Relaxed structures from a DFT study of these cases:
- Ti in place of one Si atom in the top plane of the Si-terminated MnP-type RhSi(011) surface; axes b < a < c
- Ti in place of one Si atom 1.4 Å below the Si-terminated MnP-type RhSi(011) surface; axes b < a < c
- Ti in place of one Si atom 2.6 Å below the Si-terminated MnP-type RhSi(011) surface; axes b < a < c
- Ti in place of one Si atom 4.2 Å below the Si-terminated MnP-type RhSi(011) surface; axes b < a < c

They can include metastable forms, forms that only their symmetry keeps from distorting, and reference structures, such as a clean host or a free molecule. Many lattices were held, and may come from another functional. Learned potentials proposed many of the starting structures, and made any amorphous part.

A slab (32 Rh, 31 Si and 1 Ti atoms), relaxed in rev-vdW-DF2 with the first 20 atoms held:
64
Lattice="9.0261 0 0 -2.1576 8.7645 0 0 0 23.6" pbc="T T F"
Si 0.008 1.305 5.5
Si 6.682 4.062 5.5
Si 3.442 5.688 5.5
Si 1.09 8.444 5.5
Rh -0.078 3.615 6.226
Rh 4.418 3.594 6.226
Rh -1.174 7.976 6.226
Rh 3.356 7.998 6.226
Rh 2.271 1.739 6.491
Rh 6.801 1.761 6.491
Rh 1.209 6.143 6.491
Rh 5.705 6.121 6.491
Si 4.537 1.292 7.217
Si 2.185 4.05 7.217
Si -1.054 5.675 7.217
Si 5.619 8.432 7.217
Si 1.077 0.468 8.293
Si 7.751 3.225 8.293
Si 4.511 4.85 8.293
Si 2.159 7.607 8.293
Rh 5.502 2.734 9.051
Rh 1.019 2.768 9.06
Rh -0.094 7.116 9.057
Rh 4.455 7.15 9.056
Rh 3.348 0.872 9.272
Rh 7.895 0.924 9.28
Rh 2.303 5.305 9.286
Rh 6.783 5.262 9.283
Si 5.634 0.449 9.991
Si 3.269 3.188 9.991
Si 0.038 4.829 10.01
Si 6.701 7.578 10.006
Si -0.211 2.382 11.107
Si 5.591 4.023 11.097
Si 3.224 6.765 11.099
Si -0.015 8.383 11.107
Rh 2.066 1.93 11.802
Rh 6.542 1.921 11.823
Rh 0.949 6.297 11.837
Rh 5.498 6.333 11.824
Rh 4.408 0.045 12.006
Rh 8.939 0.091 12.043
Rh 7.842 4.432 12.035
Rh 3.352 4.478 12.016
Si 4.309 2.355 12.73
Si 1.118 3.978 12.792
Si -1.272 6.749 12.808
Si 4.516 8.396 12.791
Si 4.344 5.855 13.939
Si 0.901 1.456 13.968
Si 6.74 3.152 13.979
Si 1.176 7.525 13.971
Rh 3.212 1.116 14.5
Rh 2.092 5.311 14.55
Rh 7.649 0.978 14.58
Rh 6.691 5.467 14.58
Rh 4.427 3.598 14.72
Rh -0.042 3.529 14.769
Rh 3.377 7.941 14.804
Rh -1.079 7.955 14.834
Si 5.66 7.483 15.333
Si 5.411 1.508 15.364
Si -0.094 5.84 15.379
Ti 2.198 3.073 15.744

A slab (32 Rh, 31 Si and 1 Ti atoms), relaxed in rev-vdW-DF2 with the first 20 atoms held:
64
Lattice="9.0261 0 0 -2.1576 8.7645 0 0 0 23.6" pbc="T T F"
Si 0.008 1.305 5.5
Si 6.682 4.062 5.5
Si 3.442 5.688 5.5
Si 1.09 8.444 5.5
Rh -0.078 3.615 6.226
Rh 4.418 3.594 6.226
Rh -1.174 7.976 6.226
Rh 3.356 7.998 6.226
Rh 2.271 1.739 6.491
Rh 6.801 1.761 6.491
Rh 1.209 6.143 6.491
Rh 5.705 6.121 6.491
Si 4.537 1.292 7.217
Si 2.185 4.05 7.217
Si -1.054 5.675 7.217
Si 5.619 8.432 7.217
Si 1.077 0.468 8.293
Si 7.751 3.225 8.293
Si 4.511 4.85 8.293
Si 2.159 7.607 8.293
Rh 0.998 2.789 9.017
Rh 5.513 2.722 9.065
Rh -0.091 7.106 9.053
Rh 4.436 7.15 9.069
Rh 3.351 0.872 9.255
Rh 7.887 0.915 9.273
Rh 6.781 5.243 9.279
Rh 2.296 5.311 9.282
Si 3.304 3.209 9.947
Si 5.609 0.439 10.04
Si 0.037 4.835 10.033
Si 6.698 7.536 9.964
Si -0.229 2.383 11.097
Si 5.617 3.967 11.142
Si 3.245 6.737 11.136
Si 0.014 8.348 11.11
Rh 2.073 1.962 11.635
Rh 5.522 6.296 11.843
Rh 8.925 0.077 11.938
Rh 6.562 1.868 11.866
Rh 0.988 6.279 11.897
Rh 3.39 4.424 12.022
Rh 4.379 0.052 12.111
Rh 7.869 4.422 12.076
Si 1.149 3.955 12.783
Si 4.532 8.317 12.818
Si 4.272 2.316 12.918
Si -1.248 6.79 12.899
Ti 1.261 1.211 13.818
Si 6.9 3.035 13.992
Si 4.501 5.671 13.994
Si 1.333 7.432 14.058
Rh 7.861 0.822 14.55
Rh 2.237 5.203 14.623
Rh 6.858 5.337 14.655
Rh 0.163 3.318 14.791
Rh 3.468 0.932 14.915
Rh 3.574 7.785 14.898
Rh 4.68 3.438 14.96
Rh -0.89 7.802 15.086
Si 0.054 5.65 15.36
Si 5.826 7.332 15.393
Si 5.737 1.353 15.47
Si 2.402 2.969 15.492

A slab (32 Rh, 31 Si and 1 Ti atoms), relaxed in rev-vdW-DF2 with the first 20 atoms held:
64
Lattice="9.0261 0 0 -2.1576 8.7645 0 0 0 23.6" pbc="T T F"
Si 0.008 1.305 5.5
Si 6.682 4.062 5.5
Si 3.442 5.688 5.5
Si 1.09 8.444 5.5
Rh -0.078 3.615 6.226
Rh 4.418 3.594 6.226
Rh -1.174 7.976 6.226
Rh 3.356 7.998 6.226
Rh 2.271 1.739 6.491
Rh 6.801 1.761 6.491
Rh 1.209 6.143 6.491
Rh 5.705 6.121 6.491
Si 4.537 1.292 7.217
Si 2.185 4.05 7.217
Si -1.054 5.675 7.217
Si 5.619 8.432 7.217
Si 1.077 0.468 8.293
Si 7.751 3.225 8.293
Si 4.511 4.85 8.293
Si 2.159 7.607 8.293
Rh 1.004 2.779 9.029
Rh -0.092 7.108 9.05
Rh 5.51 2.72 9.063
Rh 4.45 7.16 9.06
Rh 3.34 0.88 9.263
Rh 7.89 0.924 9.288
Rh 2.301 5.316 9.253
Rh 6.776 5.253 9.278
Si 5.616 0.45 10.028
Si 3.283 3.181 9.983
Si 0.043 4.827 10.009
Si 6.71 7.567 10
Si -0.222 2.365 11.1
Si 5.602 4.007 11.111
Si 3.238 6.785 11.107
Si 0.024 8.376 11.102
Rh 2.05 1.951 11.72
Rh 0.974 6.279 11.824
Rh 5.515 6.312 11.827
Rh 6.532 1.912 11.873
Rh 8.976 0.066 12.021
Rh 7.874 4.409 12.045
Rh 3.34 4.506 11.951
Rh 4.42 0.048 12.086
Si 1.131 3.96 12.807
Si -1.238 6.722 12.812
Si 4.556 8.354 12.823
Ti 4.269 2.458 13.04
Si 1.132 1.336 13.932
Si 6.901 3.039 14.028
Si 4.49 5.631 13.975
Si 1.333 7.418 13.995
Rh 7.848 0.842 14.59
Rh 2.248 5.201 14.608
Rh 6.835 5.345 14.64
Rh 3.409 0.922 14.866
Rh 0.113 3.416 14.852
Rh -0.939 7.847 14.857
Rh 3.556 7.783 14.871
Rh 4.677 3.454 15.143
Si 0.038 5.737 15.345
Si 5.813 7.346 15.33
Si 5.69 1.319 15.442
Si 2.353 2.964 15.456

A slab (32 Rh, 31 Si and 1 Ti atoms), relaxed in rev-vdW-DF2 with the first 20 atoms held:
64
Lattice="9.0261 0 0 -2.1576 8.7645 0 0 0 23.6" pbc="T T F"
Si 0.008 1.305 5.5
Si 6.682 4.062 5.5
Si 3.442 5.688 5.5
Si 1.09 8.444 5.5
Rh -0.078 3.615 6.226
Rh 4.418 3.594 6.226
Rh -1.174 7.976 6.226
Rh 3.356 7.998 6.226
Rh 2.271 1.739 6.491
Rh 6.801 1.761 6.491
Rh 1.209 6.143 6.491
Rh 5.705 6.121 6.491
Si 4.537 1.292 7.217
Si 2.185 4.05 7.217
Si -1.054 5.675 7.217
Si 5.619 8.432 7.217
Si 1.077 0.468 8.293
Si 7.751 3.225 8.293
Si 4.511 4.85 8.293
Si 2.159 7.607 8.293
Rh 5.49 2.725 9.025
Rh 1.005 2.767 9.063
Rh -0.087 7.113 9.075
Rh 4.455 7.147 9.07
Rh 6.77 5.292 9.225
Rh 3.352 0.867 9.284
Rh 7.886 0.927 9.296
Rh 2.303 5.295 9.308
Si 5.634 0.437 10.026
Si 3.237 3.165 10.012
Si 6.706 7.59 10.022
Si 0 4.826 10.057
Si -0.176 2.356 11.121
Ti 5.648 3.951 11.115
Si 3.254 6.743 11.121
Si 0.022 8.365 11.13
Rh 2.089 1.913 11.859
Rh 6.607 1.853 11.897
Rh 0.994 6.269 11.868
Rh 5.519 6.34 11.875
Rh 4.447 0.02 12.061
Rh 8.985 0.065 12.076
Rh 3.4 4.439 12.057
Rh 7.926 4.393 12.173
Si 4.333 2.298 12.839
Si 1.155 3.952 12.847
Si -1.222 6.744 12.856
Si 4.553 8.349 12.874
Si 0.981 1.367 14.012
Si 6.831 3.098 14.021
Si 4.416 5.788 14.009
Si 1.246 7.474 14.015
Rh 3.328 1.018 14.631
Rh 2.152 5.285 14.613
Rh 6.753 5.414 14.627
Rh 7.746 0.903 14.656
Rh 4.559 3.53 14.828
Rh 0.031 3.475 14.868
Rh -1.013 7.895 14.902
Rh 3.462 7.867 14.897
Si 5.545 1.433 15.398
Si 2.298 3.025 15.389
Si -0.04 5.792 15.393
Si 5.738 7.416 15.412
